Relaxed point defects in GaAl2N3 (Cmc21)

Each is one defect in a periodic cell, named by the atoms that it adds and removes. Nearby atoms may have rearranged, and its site needn't be the most stable one. Unless it was free, the lattice is the bulk crystal's, which may come from another functional.

One interstitial H atom (Al8Ga4HN12, net moment 1 μB), relaxed in r2SCAN with the lattice free:
25
Lattice="0 -5.4195 0.0073 -4.7015 -8.1224 -5.2027 0 -16.2447 -10.4054" pbc="T T T"
N -3.139 -25.206 -13.679
Al -3.08 -23.484 -12.878
N -1.677 -20.809 -11.198
N -3.055 -18.084 -10.984
Al -3.091 -19.862 -10.384
Al -1.545 -17.111 -10.414
H -0.004 -14.484 -8.98
N -1.571 -17.084 -8.476
N -3.055 -14.435 -8.492
N -0.004 -14.456 -7.902
Al -3.086 -12.647 -7.888
Al -1.63 -15.361 -7.675
Ga -0.004 -12.533 -7.683
N -3.033 -12.686 -5.996
N -1.655 -9.962 -5.781
N -0.004 -12.547 -5.715
Al -1.618 -11.74 -5.181
Al -3.165 -8.989 -5.211
Ga -0.004 -9.035 -5.215
N -1.655 -6.312 -3.289
N -0.004 -9.076 -3.206
Ga -0.004 -7.168 -2.682
Al -1.623 -4.524 -2.685
N -0.004 -1.688 -0.726
Ga -0.004 -3.615 -0.377
